Relaxed surfaces of PdZn (P4/mmm)

Miller indices refer to the conventional cell with roughly a = 2.9 Å, c = 3.3 Å. A slab's termination, or an adsorbate's site, needn't be the most stable one. Unless it was free, the lattice is the bulk crystal's, which may come from another functional.

A (101) slab with S added as an adsorbate (Pd8SZn8), relaxed in RPBE with the first 8 atoms held:
17
Lattice="2.9392 4.529 0 -2.9392 4.529 0 0 0 20.9885" pbc="T T F"
Zn -1.47 2.551 5.779
Zn 1.47 2.551 5.779
Pd 0 0.295 6.028
Pd 0 4.824 6.028
Pd 0 2.652 8.078
Pd 0 7.181 8.078
Zn -1.47 4.93 8.198
Zn 1.47 4.93 8.198
Zn -1.463 2.428 10.282
Zn 1.463 2.428 10.282
Pd 0 4.676 10.399
Pd 0 0.161 10.453
Pd 0 6.848 12.394
Pd 0 2.192 12.47
Zn -1.51 4.582 12.756
Zn 1.51 4.582 12.756
S 0 3.768 14.301

A (101) slab with S added as an adsorbate (Pd8SZn8), relaxed in RPBE with the first 8 atoms held:
17
Lattice="2.9392 4.529 0 -2.9392 4.529 0 0 0 20.9885" pbc="T T F"
Zn -1.47 2.551 5.779
Zn 1.47 2.551 5.779
Pd 0 0.295 6.028
Pd 0 4.824 6.028
Pd 0 2.652 8.078
Pd 0 7.181 8.078
Zn -1.47 4.93 8.198
Zn 1.47 4.93 8.198
Zn -1.47 2.396 10.295
Zn 1.47 2.435 10.299
Pd 0.03 0.139 10.406
Pd -0.03 4.668 10.406
Pd 0 2.233 12.493
Pd 0 6.762 12.493
Zn 1.47 4.485 12.597
Zn -1.47 4.661 12.853
S -1.47 2.894 14.289
